Relaxed surfaces of Pt3FeCo2Ni3 (Imm2)

Miller indices refer to the conventional cell with roughly a = 8.0 Å, b = 3.6 Å, c = 7.9 Å. A slab's termination, or an adsorbate's site, needn't be the most stable one. Unless it was free, the lattice is the bulk crystal's, which may come from another functional.

A (310) slab (10 Co, 5 Fe, 15 Ni and 15 Pt atoms, net moment 52 μB), relaxed in r2SCAN:
45
Lattice="7.7927 0 0 -3.8285 6.7874 0 0 0 22.7815" pbc="T T F"
Pt 6.469 0.774 7.099
Pt 2.582 3.03 7.091
Pt -1.273 5.296 7.092
Ni 3.889 0.706 7.209
Co 1.329 0.785 7.242
Ni 0.021 2.972 7.23
Fe 5.226 3.04 7.176
Ni 3.937 5.244 7.199
Co 1.389 5.314 7.191
Co 2.622 0.024 9.223
Pt 0.054 4.527 9.249
Ni 5.244 4.471 9.246
Ni 1.368 6.74 9.243
Ni 1.328 2.216 9.263
Co -1.236 2.29 9.258
Pt 3.936 2.254 9.26
Fe 2.678 4.539 9.252
Pt -3.82 6.785 9.268
Ni 2.642 1.446 11.384
Co 0.084 1.523 11.385
Pt 5.267 1.487 11.391
Ni -1.227 3.712 11.391
Pt 1.384 3.738 11.396
Co 4.015 3.779 11.396
Pt -2.487 5.999 11.386
Fe 0.138 6.049 11.391
Ni 2.691 5.968 11.398
Fe 1.404 0.732 13.53
Ni 3.964 0.672 13.539
Pt 6.589 0.705 13.521
Ni 0.084 2.933 13.535
Pt 2.724 2.963 13.514
Co 5.332 3.005 13.523
Pt -1.146 5.228 13.532
Ni 4.008 5.202 13.518
Co 1.463 5.252 13.559
Co 2.761 4.5 15.54
Fe -1.154 2.215 15.606
Ni 1.4 2.175 15.583
Ni -2.484 4.435 15.551
Ni 1.434 6.691 15.572
Co -1.117 6.777 15.591
Pt 4.054 2.184 15.682
Pt 0.176 4.45 15.689
Pt -3.692 6.695 15.69

A (013) slab (10 Co, 5 Fe, 15 Ni and 15 Pt atoms, net moment 52.3 μB), relaxed in r2SCAN with the first 9 atoms held:
45
Lattice="7.7927 0 0 3.7654 6.8226 0 0 0 22.7825" pbc="T T F"
Pt 0.003 0.002 11.395
Co 2.612 0.024 11.425
Co 1.283 2.275 11.425
Ni 3.833 2.263 11.359
Pt 6.451 2.268 11.387
Ni 10.285 4.532 11.358
Pt 5.102 4.552 11.387
Fe 7.723 4.559 11.419
Ni 8.937 6.815 11.358
Pt 6.393 0.714 7.132
Pt 3.714 5.252 7.132
Fe 1.234 0.729 7.224
Ni 3.787 0.707 7.15
Ni 2.449 2.974 7.15
Pt 5.052 2.982 7.154
Ni 8.919 5.265 7.152
Co 7.655 3.048 7.264
Co 6.368 5.23 7.264
Ni 7.715 1.473 9.217
Ni 6.351 3.749 9.236
Ni 5.017 6.043 9.217
Pt 2.541 1.5 9.274
Co 5.159 1.513 9.29
Co 3.817 3.786 9.29
Pt 8.993 3.771 9.273
Pt 7.647 6.051 9.273
Fe 10.257 6.054 9.282
Ni 1.293 0.764 13.509
Pt 3.913 0.776 13.5
Ni 7.72 3.048 13.509
Pt 2.57 3.051 13.5
Ni 6.399 5.286 13.509
Pt 9.043 5.338 13.472
Co 6.536 0.783 13.559
Fe 5.187 3.062 13.553
Co 3.844 5.344 13.559
Co 9.034 3.869 15.549
Co 7.752 6.04 15.549
Ni 5.207 1.512 15.598
Pt 7.798 1.539 15.639
Fe 2.637 1.557 15.578
Ni 3.84 3.828 15.598
Pt 5.115 6.083 15.639
Ni 10.319 6.091 15.573
Pt 6.429 3.795 15.681

A (011) slab (8 Co, 4 Fe, 12 Ni and 12 Pt atoms, net moment 42.1 μB), relaxed in r2SCAN with the first 12 atoms held:
36
Lattice="5.8673 0 0 0.5184 5.8444 0 0 0 26.2629" pbc="T T F"
Pt 2.964 0.915 11.484
Pt 1.174 2.872 11.484
Pt 5.269 4.822 11.488
Ni 0.608 0.557 12.567
Ni 4.695 2.5 12.566
Ni 2.905 4.455 12.566
Co 4.21 0.254 13.699
Fe 2.412 2.208 13.696
Co 0.625 4.171 13.699
Pt 5.92 1.846 14.777
Pt 4.148 3.797 14.781
Pt 2.362 5.734 14.777
Co 2.319 0.405 7.295
Co 0.609 2.274 7.295
Fe 4.662 4.267 7.311
Pt 0.002 0.002 8.136
Pt 4.088 1.939 8.104
Pt 2.292 3.901 8.104
Ni 1.757 1.608 9.314
Ni 5.836 3.545 9.29
Ni 4.047 5.5 9.29
Co 5.322 1.285 10.393
Fe 3.533 3.233 10.369
Co 1.75 5.188 10.393
Ni 3.57 1.484 15.921
Ni 1.794 3.425 15.921
Ni 5.874 5.376 15.91
Fe 1.28 1.171 16.946
Co 5.33 3.122 16.955
Co 3.581 5.033 16.955
Pt 4.795 0.814 18.156
Pt 3.025 2.769 18.219
Pt 1.235 4.704 18.156
Ni 2.449 0.441 18.934
Ni 0.656 2.4 18.934
Ni 4.759 4.355 18.95

A (100) slab (6 Co, 3 Fe, 9 Ni and 9 Pt atoms, net moment 32 μB), relaxed in r2SCAN with the first 9 atoms held:
27
Lattice="3.6263 0 0 0 7.8603 0 0 0 24.7974" pbc="T T F"
Ni 1.813 1.349 11.071
Pt 1.813 3.924 11.071
Fe 1.813 6.516 11.071
Pt 0 0.005 12.397
Co 0 2.578 12.378
Ni 0 5.281 12.397
Ni 1.813 1.351 13.707
Pt 1.813 3.935 13.707
Co 1.813 6.508 13.726
Pt 0 0.038 7.14
Fe 0 2.583 7.344
Ni 0 5.366 7.321
Pt 1.813 3.966 8.341
Co 1.813 6.546 8.427
Ni 1.813 1.36 8.453
Pt 0 0.002 9.759
Co 0 2.585 9.773
Ni 0 5.272 9.774
Pt 0 0.003 15.015
Fe 0 2.59 14.991
Ni 0 5.273 15.008
Ni 1.813 1.371 16.374
Co 1.813 6.556 16.361
Pt 1.813 3.97 16.454
Co 0 2.573 17.444
Ni 0 5.38 17.453
Pt 0 0.041 17.64
